Relaxed structures from a DFT study of Cl substituting for Co at the coincidence interface of B20 CoSi(001) with Ti-terminated TiN(111)

They can include metastable forms and reference structures, such as a clean host or a free molecule. Learned potentials proposed many of the starting structures, and made any amorphous part.

A periodic cell (ClCo71N45Si72Ti60), relaxed in r2SCAN with the first 54 atoms held:
249
Lattice="8.7644 0 0 -4.3822 13.1466 0 -0.7296 0.1152 23.0593" pbc="T T T"
N 1.45 0.997 18.618
N 7.294 0.954 18.637
N 2.917 3.534 18.581
N 0.014 3.611 18.566
N 5.823 3.569 18.634
N -1.472 6.168 18.585
N 1.44 6.208 18.599
N 4.365 6.162 18.616
N 4.38 0.949 18.683
N -2.945 8.817 18.679
N -0.006 8.824 18.674
N 2.901 8.774 18.662
N -1.475 11.44 18.699
N -4.361 11.509 18.673
N 1.457 11.472 18.734
Ti 2.895 5.268 19.647
Ti -1.435 2.768 19.661
Ti -1.472 7.897 19.737
Ti 2.973 10.552 19.706
Ti 0.004 0.122 19.779
Ti 2.877 0.099 19.753
Ti 4.371 2.693 19.843
Ti 1.453 2.789 19.82
Ti 5.835 5.296 19.815
Ti -0.015 5.352 19.8
Ti 4.337 7.865 19.83
Ti -2.953 10.542 19.849
Ti 1.444 7.903 19.906
Ti -0.01 10.596 19.942
Ti 1.472 13.241 19.915
Co -0.924 4.048 21.729
Co 3.558 4.154 21.725
Si 2.731 1.835 21.796
Si -1.687 6.347 21.818
Si 2.69 6.474 21.803
Si 6.923 1.785 21.872
Co -0.784 8.612 21.863
Co 3.519 8.699 21.856
Co -0.718 12.825 21.891
Co 3.406 12.785 21.879
Si -1.666 10.73 22
Si 2.469 10.727 22.034
Si 1.313 4.169 22.196
Si -3.056 12.839 22.184
Si 5.69 4.057 22.405
Si -3.041 8.518 22.393
Co 0.435 1.923 22.494
Co 0.453 6.366 22.608
Co 4.849 6.366 22.59
Si 1.326 8.508 22.609
Co 4.795 1.92 22.721
Co -3.926 10.729 22.677
Si 1.307 12.811 22.71
Co 0.402 10.696 22.89
Co 3.316 0.842 0.85
Co -1.025 5.257 0.842
Co 3.339 5.264 0.8
Co 7.768 0.882 0.938
Si -0.123 3.109 0.874
Si 4.196 3.131 0.883
Si -0.152 7.5 0.943
Si 4.255 7.52 0.926
Co -1.054 9.616 0.97
Co 3.358 9.653 1.009
Si -0.187 11.892 1.045
Si 4.261 11.875 1.015
Si 1.218 0.924 1.686
Si 1.221 5.292 1.666
Si 5.596 5.3 1.661
Si 5.583 0.933 1.771
Co 2.087 3.055 1.753
Co 6.488 3.065 1.773
Co -2.293 7.443 1.799
Co 2.101 7.44 1.804
Si -3.168 9.691 1.762
Si 1.214 9.674 1.856
Co -2.299 11.834 1.86
Co 2.1 11.839 1.896
Co -0.1 3.989 3.03
Co 4.276 3.991 3.021
Si 3.392 1.755 3.103
Si 7.796 1.763 3.126
Si -0.972 6.117 3.091
Si 3.416 6.121 3.081
Co -0.113 8.349 3.104
Co 4.286 8.365 3.092
Co -0.111 12.77 3.128
Co 4.291 12.774 3.121
Si -0.981 10.514 3.177
Si 3.424 10.527 3.189
Si 2.035 3.943 3.889
Si 6.423 3.945 3.898
Si -2.335 8.321 3.946
Co 1.17 1.8 3.981
Co 5.544 1.8 3.983
Co 1.166 6.178 3.956
Co 5.551 6.172 3.954
Si 2.047 8.319 3.953
Co -3.207 10.571 4.029
Co 1.164 10.571 4.038
Si -2.351 12.713 3.973
Si 2.039 12.716 3.991
Co -1.019 5.264 5.237
Co 3.36 5.265 5.218
Co 3.355 0.882 5.267
Co 7.75 0.893 5.28
Si -0.156 3.122 5.283
Si 4.223 3.12 5.261
Si -0.146 7.5 5.317
Si 4.244 7.508 5.284
Co -1.017 9.653 5.302
Co 3.362 9.658 5.294
Si -0.152 11.888 5.364
Si 4.242 11.899 5.363
Si 1.205 0.932 6.146
Si 5.612 0.927 6.135
Co 2.081 3.062 6.129
Co 6.484 3.055 6.137
Si 1.213 5.322 6.089
Si 5.622 5.315 6.09
Co -2.283 7.455 6.17
Co 2.092 7.481 6.161
Si -3.132 9.721 6.157
Si 1.226 9.716 6.168
Co -2.284 11.846 6.242
Co 2.099 11.849 6.221
Co -0.109 3.994 7.404
Co 4.302 3.98 7.363
Si 3.426 6.153 7.407
Co 4.304 8.421 7.393
Si 3.391 1.718 7.461
Si -0.968 6.148 7.528
Co -0.082 8.381 7.452
Co -4.468 12.783 7.505
Co -0.06 12.765 7.491
Si 7.796 1.772 7.605
Si -0.957 10.527 7.598
Si 3.433 10.565 7.564
Si 1.961 3.91 8.22
Si 6.466 3.961 8.243
Co 5.554 6.136 8.335
Co 1.167 6.233 8.305
Si -2.272 8.313 8.31
Si 2.045 8.346 8.316
Co 1.154 1.812 8.419
Co 5.587 1.808 8.359
Co -3.204 10.576 8.449
Co 1.184 10.573 8.418
Si -2.356 12.699 8.389
Si 2.102 12.716 8.381
Co 3.273 5.188 9.398
Si 4.154 3.103 9.476
Si 4.288 7.739 9.496
Co 3.38 0.859 9.617
Co -0.944 5.216 9.638
Co -0.947 9.562 9.741
Co 3.373 9.69 9.7
Co 7.782 0.88 9.838
Si -0.124 11.852 9.928
Si -0.057 7.415 10.023
Si 4.278 11.804 10.113
Si -0.071 3.089 10.152
Si 5.521 0.858 10.419
Si 1.268 5.215 10.374
Co -2.309 7.31 10.449
Co 2.27 7.338 10.45
Co 2.239 3.083 10.488
Si -3.103 9.539 10.549
Si 1.271 9.596 10.527
Si 1.315 0.948 10.56
Co -2.251 11.786 10.617
Co 2.041 11.864 10.59
Si 4.765 5.92 10.69
Cl 5.923 3.675 11.094
Ti 4.374 8.011 12.441
Ti 2.887 0.07 12.543
Ti 4.36 2.612 12.546
Ti 2.894 5.339 12.469
Ti -0.029 5.377 12.548
Ti -1.49 8.061 12.528
Ti -0.008 10.623 12.531
Ti -4.41 13.131 12.514
Ti 7.306 2.587 12.58
Ti 1.402 2.671 12.607
Ti 1.439 8.02 12.612
Ti 2.904 10.577 12.563
Ti 5.859 5.399 12.723
Ti -2.948 10.66 12.73
Ti 1.48 13.159 12.693
N -0.017 1.773 13.742
N 2.88 1.811 13.714
N -1.439 4.401 13.705
N 4.359 4.442 13.684
N 1.429 4.462 13.691
N -0.029 7.111 13.699
N 2.911 7.104 13.689
N 5.824 7.171 13.726
N -1.476 9.758 13.741
N -0.023 12.346 13.73
N 5.818 1.808 13.757
N 4.358 9.716 13.755
N 1.449 9.751 13.771
N 2.923 12.306 13.787
N -2.935 12.39 13.779
Ti 1.443 0.938 14.943
Ti -0.029 3.593 14.936
Ti 2.912 3.589 14.882
Ti 5.833 3.561 14.923
Ti -1.474 6.221 14.909
Ti 1.45 6.204 14.877
Ti 4.346 6.219 14.906
Ti -2.942 8.842 14.947
Ti -0.024 8.843 14.937
Ti 2.914 8.837 14.938
Ti 4.36 0.947 14.953
Ti 7.295 0.943 14.951
Ti 1.432 11.449 14.965
Ti -1.446 11.475 14.968
Ti 4.353 11.483 14.998
N 2.909 5.335 16.14
N 1.457 2.71 16.164
N 4.369 2.698 16.159
N 7.285 2.696 16.167
N -0.011 5.347 16.151
N 5.825 5.338 16.155
N -1.476 7.966 16.187
N 1.443 7.969 16.186
N 4.365 7.964 16.181
N -2.929 10.59 16.225
N -0.013 10.582 16.228
N 2.904 10.576 16.215
N -4.396 13.216 16.21
N -1.463 13.21 16.207
N 1.438 13.204 16.219
Ti 0.004 1.822 17.405
Ti 2.913 1.83 17.423
Ti 5.823 1.811 17.429
Ti 1.441 4.447 17.365
Ti 4.389 4.441 17.408
Ti -1.483 4.469 17.407
Ti -0.004 7.084 17.42
Ti 2.902 7.091 17.42
Ti 5.817 7.075 17.426
Ti -2.933 12.323 17.438
Ti -1.468 9.723 17.484
Ti 1.436 9.719 17.485
Ti 4.372 9.706 17.468
Ti 0.002 12.325 17.512
Ti 2.905 12.352 17.475

A slab (ClCo71N45Si72Ti60, net moment 7.1 μB), relaxed in r2SCAN with the first 54 atoms held:
249
Lattice="8.7644 0 0 -4.3822 13.1466 0 0 0 34.04" pbc="T T F"
N 2.917 3.534 12.516
N 0.014 3.611 12.501
N -1.472 6.168 12.519
N 1.44 6.208 12.533
N 4.38 0.949 12.618
N 1.45 0.997 12.553
N 7.294 0.954 12.572
N 5.823 3.569 12.569
N 4.365 6.162 12.551
N -0.006 8.824 12.609
N 2.901 8.774 12.597
N 5.819 8.817 12.614
N -1.475 11.44 12.634
N 4.403 11.509 12.608
N 1.457 11.472 12.668
Ti 7.329 2.768 13.596
Ti 2.895 5.268 13.582
Ti 2.973 10.552 13.641
Ti 0.004 0.122 13.714
Ti 2.877 0.099 13.688
Ti -0.015 5.352 13.735
Ti -1.472 7.897 13.672
Ti 5.854 0.094 13.85
Ti 4.371 2.693 13.777
Ti 1.453 2.789 13.754
Ti 5.835 5.296 13.75
Ti 1.444 7.903 13.841
Ti 4.337 7.865 13.765
Ti -2.953 10.542 13.784
Ti -0.01 10.596 13.877
Si 2.731 1.835 15.731
Co -0.924 4.048 15.664
Co 3.558 4.154 15.66
Si 2.69 6.474 15.738
Si 6.923 1.785 15.807
Si -1.687 6.347 15.753
Co -0.784 8.612 15.798
Co 3.519 8.699 15.791
Co -0.718 12.825 15.825
Co 3.406 12.785 15.813
Si -1.666 10.73 15.935
Si 2.469 10.727 15.968
Si 1.313 4.169 16.13
Si -3.056 12.839 16.119
Si 5.69 4.057 16.34
Si 5.723 8.518 16.328
Co 0.435 1.923 16.429
Co 0.453 6.366 16.543
Co 4.849 6.366 16.525
Si 1.326 8.508 16.544
Co 4.838 10.729 16.612
Si 1.307 12.811 16.645
Co 4.795 1.92 16.656
Co 0.402 10.696 16.824
Cl -1.471 6.271 4.708
Ti -0.011 0.082 6.524
Ti 2.912 0.08 6.524
Ti 5.835 0.083 6.526
Ti 1.45 2.711 6.507
Ti 4.374 2.709 6.509
Ti 7.296 2.685 6.516
Ti -0.002 5.347 6.504
Ti 5.826 5.349 6.508
Ti 2.911 5.361 6.51
Ti -1.47 8.012 6.519
Ti 1.47 8.017 6.528
Ti 4.352 8.017 6.527
Ti -2.933 10.607 6.536
Ti -0.009 10.606 6.538
Ti 2.912 10.608 6.54
N -0.008 1.83 7.641
N 2.916 1.833 7.638
N 5.831 1.83 7.645
N -1.472 4.464 7.604
N 1.467 4.458 7.626
N 4.36 4.458 7.625
N -0.01 7.105 7.618
N 2.912 7.104 7.645
N 5.832 7.106 7.62
N -1.471 9.749 7.667
N 1.451 9.736 7.672
N 4.371 9.734 7.67
N 2.91 12.349 7.661
N -2.927 12.35 7.659
N -0.01 12.35 7.661
Ti -0.016 3.586 8.831
Ti 2.917 3.583 8.837
Ti 5.835 3.579 8.833
Ti -1.471 6.213 8.838
Ti 1.449 6.214 8.83
Ti 4.373 6.21 8.837
Ti 4.374 0.946 8.863
Ti 7.293 0.946 8.862
Ti 1.453 0.953 8.854
Ti -2.926 8.845 8.871
Ti -0.014 8.843 8.871
Ti 2.909 8.845 8.882
Ti -1.464 11.473 8.886
Ti 1.449 11.47 8.886
Ti 4.374 11.472 8.877
N -0.009 0.074 10.127
N 2.921 0.063 10.128
N 5.828 0.068 10.139
N 1.456 2.705 10.093
N 4.378 2.699 10.097
N 7.291 2.705 10.096
N -0.011 5.345 10.088
N 2.914 5.335 10.082
N 5.832 5.337 10.088
N -1.475 7.963 10.117
N 1.445 7.97 10.125
N 4.374 7.965 10.119
N -2.929 10.59 10.14
N 2.908 10.591 10.144
N -0.009 10.589 10.152
Ti 0.005 1.83 11.339
Ti 1.438 4.447 11.305
Ti 4.393 4.442 11.345
Ti -1.482 4.472 11.34
Ti 2.917 1.824 11.356
Ti 5.828 1.814 11.357
Ti -0.005 7.091 11.361
Ti 2.906 7.093 11.361
Ti 5.819 7.077 11.367
Ti -1.464 9.724 11.416
Ti 1.436 9.721 11.422
Ti 4.372 9.714 11.396
Ti -2.937 12.327 11.368
Ti 0.008 12.327 11.44
Ti 2.908 12.355 11.402
Co 2.56 0.958 17.848
Co -1.782 5.374 17.844
Co 2.593 5.376 17.805
Co 7.02 0.998 17.943
Si -0.874 3.224 17.88
Si 3.455 3.245 17.884
Si -0.892 7.61 17.943
Si 3.506 7.627 17.928
Co -1.81 9.731 17.966
Co 2.615 9.76 18.011
Si -0.923 12.005 18.04
Si 3.509 11.985 18.011
Si 0.466 1.04 18.704
Si 0.474 5.404 18.677
Si 4.842 5.406 18.677
Si 4.836 1.048 18.779
Co 1.346 3.162 18.76
Co 5.74 3.177 18.788
Co 1.357 7.539 18.813
Co 5.729 7.533 18.801
Si 4.842 9.791 18.774
Si 0.468 9.778 18.857
Co -3.041 11.93 18.858
Co 1.355 11.946 18.901
Co -0.843 4.103 20.047
Co 3.521 4.102 20.04
Si 2.644 1.87 20.123
Si 7.048 1.876 20.141
Si -1.725 6.22 20.122
Si 2.662 6.223 20.116
Co -0.864 8.448 20.11
Co 3.534 8.456 20.107
Co -0.87 12.883 20.123
Co 3.545 12.879 20.121
Si -1.734 10.611 20.184
Si 2.668 10.62 20.196
Si 1.29 4.051 20.927
Si 5.67 4.055 20.928
Co 0.422 1.92 21
Co 4.792 1.919 21.002
Co 0.416 6.274 20.993
Co 4.797 6.272 20.989
Si 1.292 8.406 20.976
Si 5.671 8.408 20.967
Co 0.408 10.663 21.044
Co 4.801 10.662 21.035
Si -3.1 12.821 20.981
Si 1.282 12.821 20.994
Co 2.606 1.001 22.288
Co 6.991 0.997 22.285
Si -0.899 3.237 22.322
Si 3.478 3.235 22.326
Co -1.78 5.365 22.282
Co 2.609 5.361 22.275
Si -0.907 7.59 22.347
Si 3.48 7.592 22.34
Co -1.781 9.734 22.305
Co 2.605 9.736 22.305
Si -0.909 11.993 22.353
Si 3.48 11.991 22.352
Si 0.467 1.046 23.143
Si 4.849 1.039 23.143
Si 0.467 5.414 23.139
Si 4.848 5.417 23.145
Co 1.337 3.187 23.201
Co 5.721 3.183 23.187
Co 1.332 7.547 23.212
Co 5.71 7.551 23.22
Si 0.466 9.785 23.165
Si 4.852 9.788 23.166
Co -3.046 11.946 23.212
Co 1.334 11.939 23.216
Si 2.656 1.872 24.543
Si 7.038 1.864 24.541
Co -0.839 4.11 24.475
Co 3.548 4.109 24.485
Si 2.645 6.227 24.545
Co -0.853 8.479 24.493
Co 3.523 8.475 24.492
Co -0.838 12.871 24.481
Co 3.543 12.874 24.48
Si -1.743 6.248 24.576
Si -1.732 10.628 24.554
Si 2.644 10.621 24.561
Si 5.689 4.027 25.333
Co 0.406 1.897 25.366
Co 4.794 1.875 25.356
Si 1.292 4.044 25.369
Co 0.408 6.251 25.39
Co 4.783 6.3 25.425
Si 1.264 8.417 25.379
Si 5.644 8.414 25.403
Co 0.402 10.637 25.383
Co 4.779 10.673 25.362
Si -3.095 12.82 25.352
Si 1.29 12.795 25.363
Co 7.037 0.946 26.643
Co 2.654 0.957 26.642
Co -1.788 9.695 26.648
Co -1.756 5.345 26.67
Co 2.651 5.349 26.691
Co 2.66 9.708 26.69
Si 3.441 7.572 26.786
Si 3.512 3.149 26.897
Si -0.852 3.182 26.934
Si -0.952 7.559 26.886
Si -0.85 11.956 26.912
Si 3.535 11.972 26.941
Co 5.722 3.089 27.433
Si 4.89 0.94 27.515
Si 0.505 0.975 27.527
Co 1.33 3.134 27.491
Si 4.856 5.182 27.457
Co 1.267 7.513 27.51
Si 4.878 9.844 27.535
Co -3.025 11.945 27.482
Co 1.33 11.885 27.487
Si 0.474 5.321 27.554
Si 0.464 9.722 27.552

A slab (ClCo71N45Si72Ti60, net moment 8.2 μB), relaxed in r2SCAN with the first 54 atoms held:
249
Lattice="8.7644 0 0 -4.3822 13.1466 0 0 0 34.04" pbc="T T F"
N 2.917 3.534 12.516
N 0.014 3.611 12.501
N -1.472 6.168 12.519
N 1.44 6.208 12.533
N 4.38 0.949 12.618
N 1.45 0.997 12.553
N 7.294 0.954 12.572
N 5.823 3.569 12.569
N 4.365 6.162 12.551
N -0.006 8.824 12.609
N 2.901 8.774 12.597
N 5.819 8.817 12.614
N -1.475 11.44 12.634
N 4.403 11.509 12.608
N 1.457 11.472 12.668
Ti 7.329 2.768 13.596
Ti 2.895 5.268 13.582
Ti 2.973 10.552 13.641
Ti 0.004 0.122 13.714
Ti 2.877 0.099 13.688
Ti -0.015 5.352 13.735
Ti -1.472 7.897 13.672
Ti 5.854 0.094 13.85
Ti 4.371 2.693 13.777
Ti 1.453 2.789 13.754
Ti 5.835 5.296 13.75
Ti 1.444 7.903 13.841
Ti 4.337 7.865 13.765
Ti -2.953 10.542 13.784
Ti -0.01 10.596 13.877
Si 2.731 1.835 15.731
Co -0.924 4.048 15.664
Co 3.558 4.154 15.66
Si 2.69 6.474 15.738
Si 6.923 1.785 15.807
Si -1.687 6.347 15.753
Co -0.784 8.612 15.798
Co 3.519 8.699 15.791
Co -0.718 12.825 15.825
Co 3.406 12.785 15.813
Si -1.666 10.73 15.935
Si 2.469 10.727 15.968
Si 1.313 4.169 16.13
Si -3.056 12.839 16.119
Si 5.69 4.057 16.34
Si 5.723 8.518 16.328
Co 0.435 1.923 16.429
Co 0.453 6.366 16.543
Co 4.849 6.366 16.525
Si 1.326 8.508 16.544
Co 4.838 10.729 16.612
Si 1.307 12.811 16.645
Co 4.795 1.92 16.656
Co 0.402 10.696 16.824
Ti -0.01 0.081 6.525
Ti 2.912 0.08 6.527
Ti 5.834 0.082 6.527
Ti 1.451 2.716 6.506
Ti 4.373 2.715 6.508
Ti 7.296 2.717 6.51
Ti -0.01 5.357 6.502
Ti 2.911 5.357 6.504
Ti 5.835 5.36 6.505
Ti -1.471 7.991 6.52
Ti 1.449 7.992 6.52
Ti 4.374 7.991 6.52
Ti -2.931 10.608 6.531
Ti -0.011 10.608 6.534
Ti 2.912 10.61 6.536
N -0.01 1.831 7.635
N 2.916 1.831 7.636
N 5.833 1.831 7.638
N -1.472 4.468 7.623
N 1.453 4.468 7.624
N 4.373 4.469 7.624
N -0.011 7.105 7.639
N 2.912 7.104 7.637
N 5.833 7.106 7.642
N -1.47 9.73 7.661
N 1.451 9.73 7.662
N 4.371 9.729 7.66
N 2.91 12.35 7.658
N -2.928 12.35 7.658
N -0.009 12.35 7.66
Ti -0.012 3.582 8.833
Ti 2.917 3.58 8.838
Ti 5.832 3.575 8.835
Ti -1.471 6.214 8.844
Ti 1.453 6.214 8.834
Ti 4.37 6.211 8.841
Ti 4.373 0.946 8.862
Ti 7.293 0.949 8.858
Ti 1.454 0.953 8.853
Ti -2.93 8.847 8.875
Ti -0.011 8.845 8.874
Ti 2.909 8.843 8.872
Ti -1.464 11.472 8.884
Ti 1.45 11.469 8.883
Ti 4.373 11.471 8.874
N -0.009 0.074 10.124
N 2.921 0.064 10.126
N 5.829 0.068 10.136
N 1.457 2.704 10.092
N 4.378 2.697 10.097
N 7.291 2.704 10.094
N -0.01 5.345 10.091
N 2.914 5.334 10.084
N 5.83 5.337 10.091
N -1.475 7.966 10.121
N 1.448 7.971 10.124
N 4.372 7.966 10.118
N -2.929 10.59 10.139
N 2.908 10.589 10.141
N -0.009 10.589 10.151
Ti 0.006 1.829 11.339
Ti 1.438 4.448 11.306
Ti 4.392 4.443 11.346
Ti -1.482 4.471 11.341
Ti 2.917 1.825 11.356
Ti 5.827 1.812 11.358
Ti -0.004 7.092 11.362
Ti 2.906 7.094 11.361
Ti 5.819 7.078 11.368
Ti -1.464 9.723 11.417
Ti 1.437 9.722 11.421
Ti 4.372 9.714 11.395
Ti -2.937 12.325 11.366
Ti 0.008 12.326 11.438
Ti 2.908 12.355 11.401
Co 2.56 0.958 17.847
Co -1.782 5.375 17.844
Co 2.593 5.377 17.805
Co 7.02 0.998 17.943
Si -0.874 3.225 17.879
Si 3.456 3.245 17.883
Si -0.893 7.61 17.943
Si 3.506 7.627 17.929
Co -1.811 9.731 17.966
Co 2.615 9.76 18.011
Si -0.923 12.005 18.04
Si 3.509 11.985 18.011
Si 0.466 1.04 18.703
Si 0.474 5.405 18.677
Si 4.842 5.407 18.677
Si 4.836 1.047 18.779
Co 1.346 3.162 18.758
Co 5.74 3.177 18.787
Co 1.357 7.54 18.814
Co 5.728 7.534 18.802
Si 4.841 9.791 18.775
Si 0.467 9.778 18.858
Co -3.042 11.929 18.858
Co 1.355 11.945 18.901
Co -0.843 4.104 20.044
Co 3.521 4.103 20.038
Si 2.645 1.87 20.122
Si 7.048 1.876 20.139
Si -1.725 6.22 20.122
Si 2.662 6.224 20.116
Co -0.866 8.448 20.112
Co 3.535 8.457 20.109
Co -0.87 12.882 20.122
Co 3.545 12.878 20.121
Si -1.734 10.611 20.186
Si 2.668 10.62 20.197
Si 1.292 4.053 20.925
Si 5.669 4.056 20.926
Co 0.423 1.92 20.998
Co 4.792 1.918 21
Co 0.416 6.275 20.992
Co 4.796 6.274 20.991
Si 1.291 8.407 20.977
Si 5.67 8.407 20.97
Co 0.407 10.664 21.045
Co 4.801 10.662 21.038
Si -3.1 12.82 20.981
Si 1.281 12.821 20.994
Co 2.605 1.001 22.286
Co 6.989 0.997 22.282
Si -0.9 3.236 22.313
Si 3.48 3.236 22.324
Co -1.785 5.367 22.281
Co 2.611 5.364 22.276
Si 3.479 7.593 22.344
Co -1.785 9.734 22.307
Co 2.604 9.738 22.306
Si -0.91 7.59 22.35
Si -0.909 11.993 22.354
Si 3.48 11.991 22.354
Si 0.467 1.048 23.142
Si 4.848 1.042 23.145
Si 0.469 5.417 23.135
Co 1.344 3.187 23.194
Co 5.719 3.181 23.18
Si 4.848 5.419 23.152
Co 5.705 7.547 23.236
Co 1.333 7.552 23.212
Si 0.464 9.787 23.167
Si 4.851 9.791 23.171
Co -3.045 11.948 23.214
Co 1.334 11.941 23.218
Co -0.838 4.101 24.449
Si 2.657 1.878 24.544
Si 7.036 1.869 24.538
Co 3.56 4.113 24.487
Si 2.651 6.229 24.549
Co -0.859 8.483 24.491
Co 3.523 8.477 24.495
Co -0.838 12.877 24.481
Co 3.542 12.879 24.478
Si -1.745 6.243 24.572
Si -1.735 10.63 24.559
Si 2.642 10.624 24.563
Si 5.692 4.029 25.333
Co 0.407 1.899 25.36
Co 4.791 1.889 25.361
Si 1.285 4.046 25.359
Co 0.4 6.259 25.37
Si 1.256 8.42 25.38
Si 5.64 8.412 25.42
Co 0.4 10.641 25.385
Co 4.777 10.68 25.361
Si -3.093 12.828 25.354
Si 1.287 12.804 25.364
Co 4.782 6.303 25.495
Co 2.661 0.971 26.643
Co 7.037 0.953 26.638
Co -1.743 5.329 26.634
Co 2.631 5.334 26.663
Co -1.792 9.699 26.656
Co 2.66 9.714 26.693
Si 3.404 7.572 26.774
Si -0.847 3.193 26.915
Si 3.534 3.196 26.934
Si -0.98 7.536 26.891
Si -0.851 11.964 26.914
Si 3.536 11.982 26.94
Si 4.893 0.949 27.518
Si 0.51 0.983 27.526
Co 1.335 3.138 27.484
Co 5.738 3.097 27.454
Si 0.468 5.325 27.535
Co 1.251 7.513 27.505
Si 4.871 9.864 27.54
Co 1.33 11.89 27.486
Co -3.024 11.957 27.48
Si 4.909 5.241 27.596
Si 0.46 9.725 27.551
Cl 4.739 6.02 29.535
